Relaxed point defects in Ti4GeSi3 (P21/m)

Each is one defect in a periodic cell, named by the atoms that it adds and removes. Nearby atoms may have rearranged, and its site needn't be the most stable one. Unless it was free, the lattice is the bulk crystal's, which may come from another functional.

One interstitial O atom (Ge8OSi24Ti32), relaxed in r2SCAN with the lattice free:
65
Lattice="-5.0184 0.0135 -13.1423 10.023 7.3309 13.1418 10.0624 -7.3851 13.1418" pbc="T T T"
Ti 0.651 0.914 -5.461
Ti 0.661 -2.765 -5.449
Si 0.795 -0.921 -3.61
Si 0.757 2.704 -3.607
Ti 1.823 -2.768 -2.093
Ti 1.789 0.906 -2.073
Si 1.804 -0.934 -0.288
Si 1.796 2.72 -0.249
Si 3.249 -2.764 0.28
Si 3.234 0.902 0.294
Ti 5.672 -6.47 1.108
Ti 5.676 -2.77 1.094
Ti 5.666 0.899 1.096
Ti 5.645 4.584 1.106
Ti 3.2 -0.933 2.091
Ti 3.187 2.747 2.102
Ge 5.809 -4.613 2.957
Ge 5.799 -0.936 2.956
Ge 5.793 2.741 2.957
Ge 5.782 6.423 2.965
Si 4.272 -2.772 3.573
Si 4.261 0.91 3.571
Ti 6.91 -6.449 4.463
Ti 6.898 -2.772 4.467
Ti 6.887 0.898 4.461
Ti 6.877 4.581 4.454
Ti 4.39 -0.918 5.399
Ti 4.375 2.75 5.399
Si 6.826 -4.608 6.264
Si 6.817 -0.939 6.269
Si 6.811 2.728 6.255
Si 6.801 6.434 6.256
Si 8.277 -6.44 6.804
Si 8.27 -2.775 6.824
Si 8.26 0.886 6.813
Si 8.272 4.56 6.757
Ti 10.728 -2.802 7.653
Ti 10.679 0.923 7.693
Ti 8.205 -4.617 8.621
Ti 8.19 2.714 8.589
Ti 8.211 6.41 8.569
Ti 8.217 -0.936 8.653
O 11.731 -2.027 9.267
Si 10.82 2.737 9.526
Si 10.673 -0.772 9.604
Ge 9.26 -6.479 10.148
Ge 9.213 -2.8 10.18
Ge 9.177 0.992 10.2
Ge 9.312 4.558 10.16
Ti 11.916 -2.874 11.102
Ti 11.847 0.963 11.062
Ti 9.446 -4.629 12.026
Ti 9.421 -0.931 11.99
Ti 9.4 6.409 12.027
Ti 9.402 2.764 12.066
Si 11.855 -0.946 12.818
Si 11.84 2.742 12.864
Si 13.271 -2.788 13.446
Si 13.27 0.889 13.42
Ti 13.235 -0.947 15.231
Ti 13.235 2.721 15.232
Si 14.309 -2.797 16.715
Si 14.3 0.878 16.714
Ti 14.425 -0.96 18.54
Ti 14.419 2.71 18.535

One interstitial H atom (Ge8HSi24Ti32), relaxed in r2SCAN with the lattice free:
65
Lattice="5.0203 7.3106 0.0046 0 14.6212 0 -10.033 -21.9319 13.1086" pbc="T T T"
Si 3.231 4.561 0.287
Si 3.231 8.231 0.287
Si 3.182 11.846 0.271
Si 3.182 15.567 0.271
H -0.277 6.396 0.808
Ti 0.626 0.92 1.1
Ti 0.619 4.615 1.097
Ti 0.619 8.177 1.097
Ti 0.626 11.872 1.1
Ti 3.183 6.396 2.086
Ti 3.185 10.052 2.096
Ti 3.208 13.707 2.077
Ti 3.185 17.361 2.096
Ge 0.767 2.748 2.959
Ge 0.811 6.396 3.04
Ge 0.767 10.044 2.959
Ge 0.776 13.707 2.96
Si -0.765 -2.741 3.578
Si -0.765 0.912 3.578
Si -0.768 4.573 3.58
Si -0.768 8.22 3.58
Ti -3.156 -6.396 4.471
Ti -3.146 -2.759 4.482
Ti -3.146 0.93 4.482
Ti -3.156 4.567 4.471
Ti -0.638 -0.915 5.414
Ti -0.639 2.741 5.41
Ti -0.642 6.396 5.418
Ti -0.639 10.051 5.41
Si -3.229 -4.573 6.279
Si -3.227 -0.915 6.275
Si -3.229 2.744 6.279
Si -3.229 6.396 6.272
Si -1.78 -6.398 6.831
Si -1.778 -2.743 6.832
Si -1.778 0.914 6.832
Si -1.78 4.568 6.831
Ti -4.369 -10.052 7.691
Ti -4.369 -6.399 7.691
Ti -4.369 -2.742 7.69
Ti -4.369 0.913 7.69
Ti -1.858 -4.571 8.633
Ti -1.86 -0.915 8.63
Ti -1.858 2.742 8.633
Ti -1.857 6.396 8.631
Si -4.246 -8.225 9.517
Si -4.248 -4.571 9.521
Si -4.244 -0.915 9.521
Si -4.248 2.742 9.521
Ge -5.784 -13.71 10.135
Ge -5.783 -10.048 10.137
Ge -5.783 -6.402 10.137
Ge -5.784 -2.741 10.135
Ti -8.202 -17.362 11.003
Ti -8.202 -13.709 11.003
Ti -8.202 -10.057 11.006
Ti -8.202 -6.393 11.006
Ti -5.652 -11.877 11.995
Ti -5.633 -8.225 12.031
Ti -5.652 -4.573 11.995
Ti -5.63 -0.915 12.002
Si -8.259 -19.17 12.811
Si -8.178 -15.536 12.782
Si -8.259 -11.902 12.811
Si -8.232 -8.225 12.815

One interstitial C atom (CGe8Si24Ti32), relaxed in r2SCAN with the lattice free:
65
Lattice="5.0115 7.3705 0.0017 0 14.741 0 -10.0233 -22.1115 13.0821" pbc="T T T"
Si 3.21 4.604 0.289
Si 3.21 8.292 0.289
Si 3.203 11.982 0.287
Si 3.203 15.656 0.287
Ti 0.621 0.92 1.097
Ti 0.618 4.607 1.101
Ti 0.618 8.29 1.101
Ti 0.621 11.977 1.097
Ti 3.167 6.448 2.089
Ti 3.173 10.14 2.087
Ti 3.168 13.819 2.089
Ti 3.173 17.498 2.087
Ge 0.751 6.448 2.947
Ge 0.75 13.819 2.942
Ge 0.758 2.763 2.952
Ge 0.758 10.133 2.952
Si -0.776 -2.761 3.566
Si -0.776 0.916 3.566
Si -0.77 4.616 3.584
Si -0.77 8.281 3.584
Ti -3.162 -6.468 4.436
Ti -3.162 4.623 4.436
Ti -3.168 -2.756 4.459
Ti -3.168 0.912 4.459
Ti -0.654 -0.922 5.411
Ti -0.649 2.753 5.382
Ti -0.649 10.144 5.382
Ti -0.621 6.448 5.482
Si -3.227 -4.637 6.2
Si -3.202 -0.922 6.233
Si -3.227 2.793 6.2
Si -3.227 6.448 6.254
Si -1.822 -6.419 6.781
Si -1.787 -2.792 6.804
Si -1.787 0.948 6.804
Si -1.822 4.575 6.781
Ti -4.372 -10.146 7.666
Ti -4.372 -6.439 7.666
Ti -4.383 -2.932 7.659
C -4.49 -0.922 7.673
Ti -4.383 1.088 7.659
Ti -1.761 6.448 8.543
Ti -1.872 -4.611 8.606
Ti -1.903 -0.922 8.585
Ti -1.872 2.767 8.605
Si -4.209 -8.293 9.48
Si -4.249 -4.652 9.548
Si -4.249 2.808 9.548
Si -4.231 -0.922 9.568
Ge -5.8 -13.791 10.128
Ge -5.798 -10.111 10.104
Ge -5.798 -6.474 10.104
Ge -5.8 -2.794 10.128
Ti -8.205 -17.493 11.003
Ti -8.205 -13.833 11.003
Ti -8.205 -10.148 10.989
Ti -8.205 -6.437 10.989
Ti -5.652 -11.962 11.977
Ti -5.644 -8.293 11.979
Ti -5.652 -4.623 11.977
Ti -5.657 -0.922 11.955
Si -8.235 -15.663 12.8
Si -8.237 -11.98 12.798
Si -8.247 -8.293 12.781
Si -8.237 -4.605 12.798

One interstitial Be atom (BeGe8Si24Ti32), relaxed in r2SCAN with the lattice free:
65
Lattice="5.012 7.347 0.0184 0 14.6941 0 -9.9801 -22.0411 13.1328" pbc="T T T"
Si 3.168 11.905 0.246
Si 3.168 15.645 0.246
Si 3.179 4.597 0.302
Si 3.179 8.259 0.302
Ti 0.597 0.91 1.086
Ti 0.568 4.606 1.108
Ti 0.568 8.25 1.108
Ti 0.597 11.946 1.086
Ti 3.176 13.775 1.918
Ti 3.174 6.428 2.117
Ti 3.152 10.104 2.099
Ti 3.152 17.446 2.099
Ge 0.728 2.791 2.951
Ge 0.764 6.428 2.988
Ge 0.728 10.065 2.951
Ge 0.791 13.775 2.978
Si -0.785 -2.77 3.597
Si -0.785 0.932 3.597
Si -0.833 4.632 3.614
Si -0.833 8.224 3.614
Be -2.266 6.428 4.143
Ti -3.222 -6.242 4.547
Ti -3.184 -2.74 4.512
Ti -3.184 0.902 4.512
Ti -3.222 4.404 4.547
Ti -0.629 -0.919 5.432
Ti -0.64 2.769 5.44
Ti -0.64 10.087 5.44
Ti -0.523 6.428 5.604
Si -3.152 -0.919 6.335
Si -3.19 6.428 6.266
Si -3.225 -4.539 6.36
Si -3.225 2.701 6.36
Si -1.777 -6.395 6.889
Si -1.742 -2.754 6.872
Si -1.742 0.915 6.872
Si -1.777 4.557 6.889
Ti -4.339 -10.094 7.713
Ti -4.339 -6.439 7.713
Ti -4.351 -2.731 7.738
Ti -4.351 0.893 7.738
Ti -1.836 -4.583 8.686
Ti -1.834 -0.919 8.673
Ti -1.836 2.745 8.686
Ti -1.845 6.428 8.652
Si -4.223 -8.266 9.549
Si -4.232 -4.597 9.553
Si -4.223 -0.919 9.575
Si -4.232 2.759 9.553
Ge -5.772 -13.782 10.162
Ge -5.758 -10.1 10.169
Ge -5.758 -6.433 10.169
Ge -5.772 -2.75 10.162
Ti -8.183 -17.445 11.037
Ti -8.183 -13.782 11.037
Ti -8.181 -10.119 11.019
Ti -8.181 -6.414 11.019
Ti -5.635 -11.956 12.022
Ti -5.632 -8.266 12.036
Ti -5.635 -4.576 12.022
Ti -5.636 -0.919 12.037
Si -8.234 -19.268 12.84
Si -8.22 -15.613 12.846
Si -8.234 -11.958 12.84
Si -8.224 -8.266 12.799

One interstitial F atom (FGe8Si24Ti32), relaxed in r2SCAN with the lattice free:
65
Lattice="5.0453 7.3186 0.0087 0 14.6372 0 -10.0726 -21.9559 13.1507" pbc="T T T"
Si 3.224 4.579 0.292
Si 3.224 8.227 0.292
Si 3.225 11.882 0.294
Si 3.225 15.561 0.294
Ti 0.615 0.918 1.089
Ti 0.611 4.576 1.097
Ti 0.611 8.23 1.097
Ti 0.615 11.888 1.089
Ti 3.181 6.403 2.099
Ti 3.183 10.057 2.098
Ti 3.176 13.722 2.088
Ti 3.183 17.387 2.098
Ge 0.753 2.746 2.957
Ge 0.746 6.403 2.954
Ge 0.753 10.06 2.957
Ge 0.75 13.722 2.951
Si -0.791 -2.746 3.577
Si -0.791 0.915 3.577
Si -0.797 4.575 3.567
Si -0.797 8.231 3.567
Ti -3.2 -6.402 4.453
Ti -3.192 -2.74 4.464
Ti -3.192 0.909 4.464
Ti -3.2 4.571 4.453
Ti -0.632 -0.916 5.411
Ti -0.662 2.759 5.407
Ti -0.679 6.403 5.372
Ti -0.662 10.047 5.407
Si -3.095 -0.916 6.232
Si -3.264 -8.234 6.278
Si -3.293 -4.555 6.259
Si -3.293 2.723 6.259
Si -1.913 -6.337 6.8
Si -1.776 -2.77 6.837
Si -1.776 0.939 6.837
Si -1.913 4.506 6.8
F -5.305 -0.916 7.451
Ti -4.423 -10.073 7.711
Ti -4.423 -6.395 7.711
Ti -4.366 -2.801 7.725
Ti -4.366 0.97 7.725
Ti -1.883 -0.916 8.633
Ti -1.884 -4.58 8.658
Ti -1.884 2.749 8.658
Ti -1.971 6.403 8.7
Si -4.326 -8.234 9.558
Si -4.271 -4.589 9.566
Si -4.271 2.758 9.566
Si -4.152 -0.916 9.736
Ge -5.801 -13.743 10.159
Ge -5.831 -10.067 10.174
Ge -5.831 -6.401 10.174
Ge -5.801 -2.726 10.159
Ti -8.238 -17.358 11.029
Ti -8.238 -13.748 11.029
Ti -8.226 -10.112 11.08
Ti -8.226 -6.356 11.08
Ti -5.67 -11.905 12.043
Ti -5.67 -4.563 12.043
Ti -5.677 -8.234 12.054
Ti -5.666 -0.916 12.069
Si -8.279 -19.191 12.859
Si -8.284 -15.553 12.855
Si -8.279 -11.914 12.859
Si -8.27 -8.234 12.861

One interstitial B atom (BGe8Si24Ti32), relaxed in r2SCAN with the lattice free:
65
Lattice="-4.9965 0 -13.107 10.0073 7.3721 13.1034 10.0073 -7.372 13.1034" pbc="T T T"
B 0.391 -0.922 -5.48
Ti 0.641 -2.997 -5.428
Ti 0.641 1.153 -5.428
Si 0.764 -0.922 -3.537
Si 0.766 2.815 -3.522
Ti 1.814 -2.777 -2.086
Ti 1.814 0.933 -2.086
Si 1.778 -0.922 -0.299
Si 1.787 2.768 -0.284
Si 3.204 -2.759 0.289
Si 3.204 0.915 0.289
Ti 5.636 -6.452 1.097
Ti 5.633 -2.764 1.099
Ti 5.633 0.92 1.099
Ti 5.636 4.607 1.097
Ti 3.173 -0.922 2.094
Ti 3.176 2.76 2.087
Ge 5.773 -4.612 2.949
Ge 5.769 -0.922 2.948
Ge 5.773 2.768 2.949
Ge 5.764 6.45 2.942
Si 4.246 -2.761 3.58
Si 4.246 0.917 3.58
Ti 6.865 -6.472 4.438
Ti 6.866 -2.767 4.446
Ti 6.866 0.922 4.446
Ti 6.865 4.627 4.438
Ti 4.365 2.774 5.387
Ti 4.376 -0.922 5.452
Si 6.806 -4.648 6.197
Si 6.802 -0.922 6.236
Si 6.806 2.803 6.197
Si 6.789 6.45 6.267
Si 8.214 -6.432 6.798
Si 8.225 -2.793 6.81
Si 8.225 0.949 6.81
Si 8.214 4.587 6.798
Ti 10.655 -2.787 7.677
Ti 10.655 0.942 7.677
Ti 8.139 -4.614 8.62
Ti 8.09 -0.922 8.592
Ti 8.139 2.77 8.62
Ti 8.211 6.45 8.592
Si 10.792 -0.922 9.493
Si 10.773 2.712 9.581
Ge 9.214 -2.74 10.12
Ge 9.214 0.895 10.12
Ge 9.221 -6.415 10.153
Ge 9.221 4.57 10.153
Ti 11.824 -2.747 11.023
Ti 11.824 0.903 11.023
Ti 9.368 -4.587 12.003
Ti 9.375 -0.922 11.999
Ti 9.368 2.742 12.002
Ti 9.367 6.45 11.968
Si 11.796 -0.922 12.821
Si 11.795 2.76 12.819
Si 13.221 -2.766 13.389
Si 13.221 0.921 13.389
Ti 13.179 -0.922 15.191
Ti 13.184 2.768 15.19
Si 14.249 -2.76 16.671
Si 14.249 0.915 16.671
Ti 14.357 -0.922 18.518
Ti 14.373 2.753 18.49
